Relaxed surfaces of TeInScO6 (P321)

Miller indices refer to the conventional cell with roughly a = 8.8 Å, c = 4.8 Å. A slab's termination, or an adsorbate's site, needn't be the most stable one. Unless it was free, the lattice is the bulk crystal's, which may come from another functional.

A (10-11) slab (9 In, 54 O, 9 Sc and 9 Te atoms), relaxed in r2SCAN with the first 33 atoms held:
81
Lattice="8.8382 0 0 4.4191 9.0529 0 0 0 27.2024" pbc="T T F"
O 5.831 5.936 11.421
O 3.051 1.872 11.537
Sc 6.244 3.872 11.5
O 3.051 5.872 11.462
O 5.831 1.808 11.578
O 8.727 5.932 11.793
In 7.205 7.555 12.033
Sc 1.297 1.973 12.699
O 5.683 8.859 12.769
O 8.794 8.858 12.843
Te 4.419 1.733 12.89
O 4.641 3.644 12.943
O 10.266 4.003 13.011
O 11.771 8.533 12.975
O 7.521 3.841 13.113
In 3.267 5.163 13.543
Te 8.838 5.163 13.543
O 7.521 6.485 13.973
O 2.933 1.793 14.111
O 10.266 6.323 14.076
O 4.641 6.682 14.144
O 8.794 1.468 14.243
Te 4.419 8.593 14.196
O 5.683 1.468 14.317
Sc 10.135 8.353 14.387
In 7.205 2.771 15.054
O 8.727 4.394 15.294
O 5.831 8.518 15.509
O 11.889 8.454 15.549
O 3.051 4.454 15.625
Sc 6.244 6.454 15.587
O 5.831 4.39 15.665
O 8.727 8.513 15.88
O 8.478 3.581 7.605
O 7.352 8.416 7.557
In 7.299 5.145 8.313
O 1.642 1.646 8.634
O 5.684 6.382 8.611
O 8.827 6.521 8.73
Sc 5.564 8.689 8.692
O 8.032 0.952 8.801
O 4.613 1.212 8.789
O 2.963 5.995 8.923
Te 8.626 8.457 8.925
Te 8.877 2.605 9.225
In 3.256 2.662 9.606
O 10.233 3.856 9.82
O 7.484 3.782 9.914
O 4.715 4.117 9.928
Te 4.399 6.036 10.096
O 10.106 8.129 10.092
O 7.185 8.447 10.128
O 4.412 7.953 10.205
Sc 10.206 5.883 10.25
In 7.3 0.289 10.969
O 8.871 1.836 11.033
In 2.796 1.078 16.188
O 4.377 2.373 16.909
Sc 10.156 4.477 16.941
O 7.413 2.011 17.037
O 1.259 2.31 16.999
Te 4.391 4.316 17.005
O 4.691 6.24 17.035
O 10.291 6.568 17.031
O 7.56 6.414 17.095
In 12.063 7.671 17.505
Te 8.871 7.7 17.678
O 3.141 0.012 18.108
O 2.948 4.457 18.163
O 10.314 8.86 18.184
O 0.087 0.03 18.281
Sc 5.846 1.864 18.326
O 5.686 3.997 18.408
Te 8.836 2.044 18.472
O 8.771 3.995 18.458
In 7.164 5.432 19.02
O 8.751 6.896 19.35
Sc 6.112 8.697 19.502
O 7.343 1.971 19.611
O 1.284 1.689 19.769
O 5.955 6.855 19.849

A (30-32) slab (18 In, 108 O, 18 Sc and 18 Te atoms), relaxed in r2SCAN:
162
Lattice="8.8382 0 0 0 21.0873 0 0 0 26.3336" pbc="T T F"
O 3.021 6.487 7.598
O 2.819 20.892 7.589
O 1.544 15.754 8.23
O 1.68 2.21 8.32
O 4.58 8.72 8.356
O 4.581 1.739 8.472
O 1.496 8.797 8.491
O 8.092 1.619 8.568
Sc 1.119 0.157 8.686
O 7.568 4.397 8.744
O 4.047 11.853 8.739
O 4.304 16.129 8.728
Te 4.344 6.962 8.801
In 2.574 17.409 8.823
Te 0.167 3.253 8.905
In 3.37 3.445 8.902
O 1.44 4.657 8.857
O 4.767 5.012 8.933
Sc 1.394 7.001 8.899
In 2.791 10.292 8.927
Sc 1.826 13.998 8.87
Te 4.109 21.067 8.933
O 1.245 11.927 9.112
O 1.197 19.063 9.05
O 4.24 19.156 9.063
O 7.324 11.832 9.173
O 7.308 18.711 9.388
O 6.009 6.988 9.813
Sc 5.502 12.214 9.964
O 0.11 13.978 10.071
O 5.856 14.306 10.128
O 5.632 20.976 10.102
O 2.712 0.264 10.165
O 3.09 6.95 10.203
Sc 6.373 4.96 10.344
O 8.749 20.887 10.298
O 8.698 7.07 10.353
Te 8.689 12.043 10.428
O 3.066 14.229 10.413
In 7.161 8.728 10.487
Te 4.463 15.561 10.508
Te 8.756 18.958 10.524
Sc 5.682 18.779 10.601
In 7.194 1.239 10.665
O 0.026 2.872 10.727
O 5.641 10.122 10.716
In 7.644 15.437 10.741
O 8.724 10.109 10.825
O 0.231 17.063 10.808
O 5.865 2.974 10.902
O 5.929 16.762 10.899
O 3.194 17.01 10.874
O 3.053 3.106 10.975
O 2.917 9.838 11.044
O 7.326 12.391 11.732
O 4.358 12.068 11.834
O 1.351 19.145 11.837
O 4.723 5.059 11.898
O 1.468 5.405 11.936
O 1.212 12.076 11.853
O 7.411 19.121 11.909
O 7.571 5.242 12.015
Sc 1.351 3.392 12.235
Te 0.043 6.646 12.245
Te 4.403 10.198 12.177
O 4.372 19.353 12.226
In 2.735 20.813 12.229
Te 4.476 3.194 12.271
In 3.29 6.675 12.341
Sc 1.787 17.132 12.321
Sc 1.26 10.023 12.409
O 4.375 15.088 12.387
O 1.412 7.921 12.507
O 7.497 7.956 12.462
O 4.655 8.295 12.523
In 2.793 13.437 12.511
O 4.409 1.283 12.553
O 1.35 1.25 12.666
O 7.439 0.945 12.808
O 1.387 15.144 12.827
O 7.45 15.176 12.812
O 3.02 3.473 13.526
O 3.031 10.329 13.522
O 5.806 10.362 13.506
O 5.769 3.168 13.668
O 8.828 3.135 13.78
In 7.212 12.069 13.823
O 0.236 17.21 13.81
O 5.831 17.585 13.826
O 8.794 10.417 13.947
Sc 5.679 15.483 13.925
O 3.078 17.549 13.871
Sc 6.206 8.374 14.012
In 7.709 18.83 13.993
Sc 5.77 1.026 14.099
Te 0.057 1.224 14.063
In 7.154 4.692 14.105
O 8.791 6.152 14.108
Te 4.462 18.86 14.089
Te 8.822 15.308 14.157
O 3.152 20.263 14.319
O 2.992 6.384 14.425
O 5.887 20.101 14.398
O 0.304 20.446 14.436
O 5.77 6.36 14.497
O 5.631 13.429 14.481
O 8.777 13.437 14.5
O 2.907 13.115 14.601
O 7.336 15.668 15.29
O 7.472 1.312 15.359
O 1.446 1.444 15.432
O 1.51 8.743 15.435
O 4.65 8.442 15.526
O 7.613 8.495 15.46
O 4.305 15.396 15.508
O 4.445 1.546 15.606
In 3.225 10.069 15.593
O 1.222 15.383 15.617
In 2.775 3.179 15.669
Sc 1.263 6.726 15.733
Te 4.337 6.548 15.809
Te 0.044 9.944 15.826
In 2.742 16.777 15.847
O 7.485 11.276 15.921
Te 4.27 13.462 15.906
O 4.33 4.618 16.035
O 4.279 18.435 15.98
Sc 1.954 20.545 15.99
O 7.509 18.555 16.131
O 7.131 4.154 16.169
O 1.213 4.529 16.232
O 1.437 11.199 16.205
O 4.529 11.527 16.262
Sc 1.083 13.291 16.37
O 1.59 18.518 16.521
O 2.889 6.794 16.945
O 5.665 13.578 17.222
O 2.905 13.673 17.161
O 8.659 6.349 17.271
O 5.616 6.443 17.283
In 7.789 0.973 17.432
Te 4.587 1.165 17.428
Te 8.528 4.438 17.401
In 7.21 15.213 17.406
Sc 5.813 18.504 17.434
O 0.348 20.493 17.401
In 6.993 8.096 17.511
Sc 6.245 11.508 17.464
Te 8.763 18.543 17.533
O 5.859 20.849 17.476
O 3.149 0.021 17.59
Sc 5.538 4.261 17.647
O 8.723 9.376 17.605
O 8.466 13.652 17.594
O 3.673 2.799 17.765
O 5.915 16.708 17.843
O 0.162 2.679 17.862
O 6.099 2.208 18.014
O 0.161 16.785 17.977
O 5.963 9.751 18.104
O 7.238 4.613 18.745
O 7.44 19.018 18.735

A (10-11) slab (9 In, 54 O, 9 Sc and 9 Te atoms), relaxed in r2SCAN with the first 33 atoms held:
81
Lattice="8.8382 0 0 4.4191 9.0529 0 0 0 26.9472" pbc="T T F"
O 8.727 4.394 11.323
O 5.831 8.518 11.537
Sc 6.244 6.454 11.616
O 11.889 8.454 11.578
O 5.831 4.39 11.694
O 3.051 4.454 11.653
O 8.727 8.513 11.909
In 2.786 1.083 12.149
Sc 10.135 4.554 12.815
O 1.264 2.387 12.885
O 4.375 2.387 12.959
Te 4.419 4.314 13.006
O 7.352 2.062 13.091
O 4.641 6.225 13.059
O 10.266 6.585 13.127
O 7.521 6.422 13.229
Te 8.838 7.745 13.659
In 12.105 7.745 13.659
O 3.102 0.014 14.089
O 2.933 4.375 14.227
O 10.266 8.904 14.192
O 0.222 0.211 14.26
Te 8.838 2.122 14.312
O 5.683 4.049 14.433
O 8.794 4.05 14.359
Sc 5.716 1.882 14.503
In 7.205 5.353 15.17
O 8.727 6.976 15.41
O 1.412 2.046 15.625
O 7.47 1.982 15.665
O 11.889 7.035 15.741
Sc 6.244 9.035 15.703
O 5.831 6.971 15.781
O 5.954 6.138 7.178
O 5.696 2.144 7.494
O 4.602 5.646 7.49
O 2.951 1.815 7.618
Sc 5.922 4.147 7.742
O 8.619 5.995 7.828
In 7.192 7.538 8.268
Te 4.415 1.743 8.801
O 5.664 8.892 8.767
O 8.814 8.86 8.767
Sc 1.421 1.978 8.852
O 10.276 4.031 8.946
O 11.792 8.42 9.049
O 4.5 3.666 9.128
O 7.477 3.865 9.113
Te 8.843 5.176 9.504
In 3.265 5.269 9.58
O 10.292 6.305 10.092
O 7.572 6.499 10.12
O 2.953 1.747 10.17
O 4.714 6.675 10.19
Te 4.392 8.59 10.203
O 5.686 1.47 10.253
O 8.79 1.479 10.271
Sc 10.181 8.379 10.306
In 7.196 2.771 11.019
O 4.543 2.101 16.22
In 2.851 3.551 16.187
O 4.4 4.96 16.832
Sc 10.156 7.031 16.99
O 10.147 4.777 17.058
Te 4.379 6.871 17.088
O 3.08 0.179 17.238
O 7.297 4.453 17.303
O 4.745 8.751 17.307
O 5.827 0.041 17.442
In 7.661 1.181 17.592
Te 4.46 1.298 18.02
O 9.049 2.475 18.334
Sc 5.465 4.209 18.271
O 11.805 6.86 18.285
O 3.603 2.977 18.37
Te 8.9 4.366 18.423
O 8.768 6.544 18.369
O 5.674 6.431 18.587
O 6.048 2.267 18.663
In 7.249 7.812 18.773
O 3.95 0.356 19.601

A (11-21) slab (12 In, 72 O, 12 Sc and 12 Te atoms), relaxed in r2SCAN with the first 43 atoms held:
108
Lattice="10.0739 0 0 -1.5571 9.9528 0 0 0 27.687" pbc="T T F"
Te 7.373 0.768 11.466
O 2.736 2.126 11.588
O -0.729 5.479 11.635
O 5.264 8.9 11.786
In 7.506 4.42 11.868
In 3.207 8.099 11.868
O 1.339 6.944 12.11
In 0.887 1.037 12.223
O 8.993 0.219 12.348
O 5.379 3.849 12.27
Sc 4.618 1.941 12.4
Sc 1.204 4.862 12.4
O 6.406 6.119 12.824
Sc 6.938 8.107 12.79
O 2.505 9.85 12.867
O 0.344 3.034 12.996
O 6.58 1.358 13.117
Te 4.64 5.422 13.074
O -1.1 7.739 13.184
O 2.971 4.543 13.406
O 3.998 7.109 13.714
O 7.979 3.945 13.973
O 1.649 0.445 14.128
O 0.325 5.229 14.349
O 3.939 1.971 14.394
O 6.349 8.786 14.642
Te 3.464 0.124 14.682
Te -0.381 3.479 14.727
O 5.056 4.837 14.85
O 1.591 8.19 14.897
O 9.141 1.658 15.048
In 7.084 0.857 15.13
In -0.248 7.131 15.13
O 3.658 9.655 15.371
In 3.207 3.748 15.485
O 7.699 6.56 15.532
O 1.238 2.93 15.61
Sc 6.938 4.652 15.662
Sc 3.524 7.573 15.662
Sc 0.741 0.866 16.052
O 6.382 2.609 16.129
O -1.348 8.83 16.085
O 2.664 5.745 16.258
O 1.676 8.501 7.489
O 5.579 4.84 7.602
O 4.089 9.82 7.732
O 7.84 6.424 7.9
O 7.093 2.689 8.217
O 1.601 3.444 8.161
Te 7.286 4.676 8.292
Te 3.307 8.216 8.342
O -1.504 9.659 8.328
O 2.879 6.302 8.44
O 9.104 4.12 8.553
In 5.229 1.665 8.731
In 0.88 5.343 8.812
O 5.067 7.514 8.769
O 3.017 1.138 8.907
In 7.163 8.243 8.932
Sc 0.351 9.283 8.933
Sc 9.022 1.878 9.043
Sc 4.541 5.422 9.399
O 4.112 3.387 9.468
O 0.129 7.149 9.556
O 7.961 0.268 9.697
Te 2.32 2.708 9.761
O 6.615 4.992 10.007
O 2.639 8.734 9.975
O 0.634 1.852 10.147
O 1.806 4.425 10.506
O 5.65 1.237 10.734
O 8.095 2.488 10.939
O 7.829 7.646 10.858
O -0.012 9.224 11.049
O 4.089 6.093 11.312
Te -0.417 7.385 11.43
Te 6.975 8.13 16.349
O 2.759 0.486 16.435
O 8.893 4.051 16.363
O 5.304 7.225 16.568
O 6.312 9.807 16.99
O 0.23 6.665 17.166
O 3.951 3.037 17.341
O 6.215 4.68 17.642
O 2.691 7.947 17.596
O 0.191 1.592 17.843
Te 5.81 2.799 18.019
Te 1.914 6.189 18.013
O 7.398 7.529 18.088
O 5.462 0.877 18.32
O 1.394 4.347 18.258
In 2.029 9.806 18.318
In 9.341 3.641 18.537
In 5.435 6.497 18.627
O 7.538 2.347 18.687
O 3.539 5.571 18.887
Sc 7.392 0.048 19.005
Sc -0.819 7.065 18.966
O -0.055 9.228 19.001
Sc 3.061 3.488 19.169
O 8.673 5.337 19.384
Te 0.723 0.942 19.51
O 2.634 1.447 19.456
O 5.147 8.314 19.494
O 5.001 3.278 19.647
O 1.152 6.834 19.569
O 9.232 0.094 20.034
O 0.421 2.617 20.256

A (01-11) slab (9 In, 54 O, 9 Sc and 9 Te atoms), relaxed in r2SCAN with the first 32 atoms held:
81
Lattice="8.8382 0 0 -4.4191 9.0529 0 0 0 27.0427" pbc="T T F"
O 7.41 2.564 11.184
O -2.933 7.124 11.196
O 1.317 2.401 11.286
In 1.633 0.19 11.418
O 4.197 2.471 11.537
Sc 2.594 3.872 11.951
O 4.197 5.273 12.365
In 1.633 7.555 12.484
O 1.317 5.343 12.616
O 5.905 0.62 12.706
O -1.428 5.181 12.719
O 3.155 0.295 12.912
O 0.044 0.362 12.943
Sc 7.541 1.973 13.151
Te 4.419 1.697 13.285
O 5.787 2.979 13.741
O 3.007 2.915 13.781
O 0.111 3.252 13.937
Te 0 5.163 13.995
In 5.572 5.163 13.995
O 0.111 7.074 14.053
O -3.051 7.347 14.249
O 3.007 7.411 14.208
Te 4.419 8.629 14.704
Sc -1.297 8.353 14.839
O 4.463 0.912 15.046
O 7.574 0.978 15.078
O 1.486 0.653 15.283
O -1.428 5.146 15.271
O 1.317 4.983 15.374
In 1.633 2.771 15.505
O 4.197 5.053 15.625
O -0.41 9.02 7.488
Sc 2.928 1.57 8.152
O 4.21 2.826 8.404
O 1.323 2.983 8.446
O 1.561 7.12 8.413
O 7.434 2.517 8.603
In 1.537 5.108 8.752
O -1.084 6.645 8.826
O 4.312 6.81 8.888
Te -0.039 8.16 9.106
Sc 3.138 8.408 9.192
O 5.808 0.333 9.585
O 0.235 0.662 9.72
O 3.035 0.328 9.82
Te -0.032 2.572 9.848
In 5.63 2.595 9.819
O 0.094 4.47 10.112
O 2.993 4.842 10.196
O 5.796 4.775 10.188
Te 4.448 6.047 10.594
Sc -1.308 5.84 10.694
O 0.159 7.362 10.921
O 3.178 7.485 11.051
Sc 2.529 6.494 15.986
O 4.199 7.863 16.477
In 6.027 1.021 16.595
O -1.309 7.918 16.818
O 5.843 3.164 16.879
O 1.36 7.93 16.921
O 3.089 2.841 17.021
O 0.086 2.986 16.969
Sc -1.414 4.546 17.214
Te 4.369 4.292 17.39
O 2.952 5.533 17.823
O 5.723 5.593 17.85
O -0.034 5.842 17.865
In -3.121 7.78 17.898
O 7.442 0.918 18.301
Te -0.02 7.748 18.288
O 4.581 0.61 18.39
O 1.279 0.851 18.603
Te -0.105 2.177 18.642
Sc 3.143 1.937 18.866
O 4.226 3.576 19.141
O -1.132 3.602 19.207
In 1.424 5.181 19.217
O -1.583 7.757 19.363
O 1.443 3.136 19.544
O 1.161 7.185 19.694
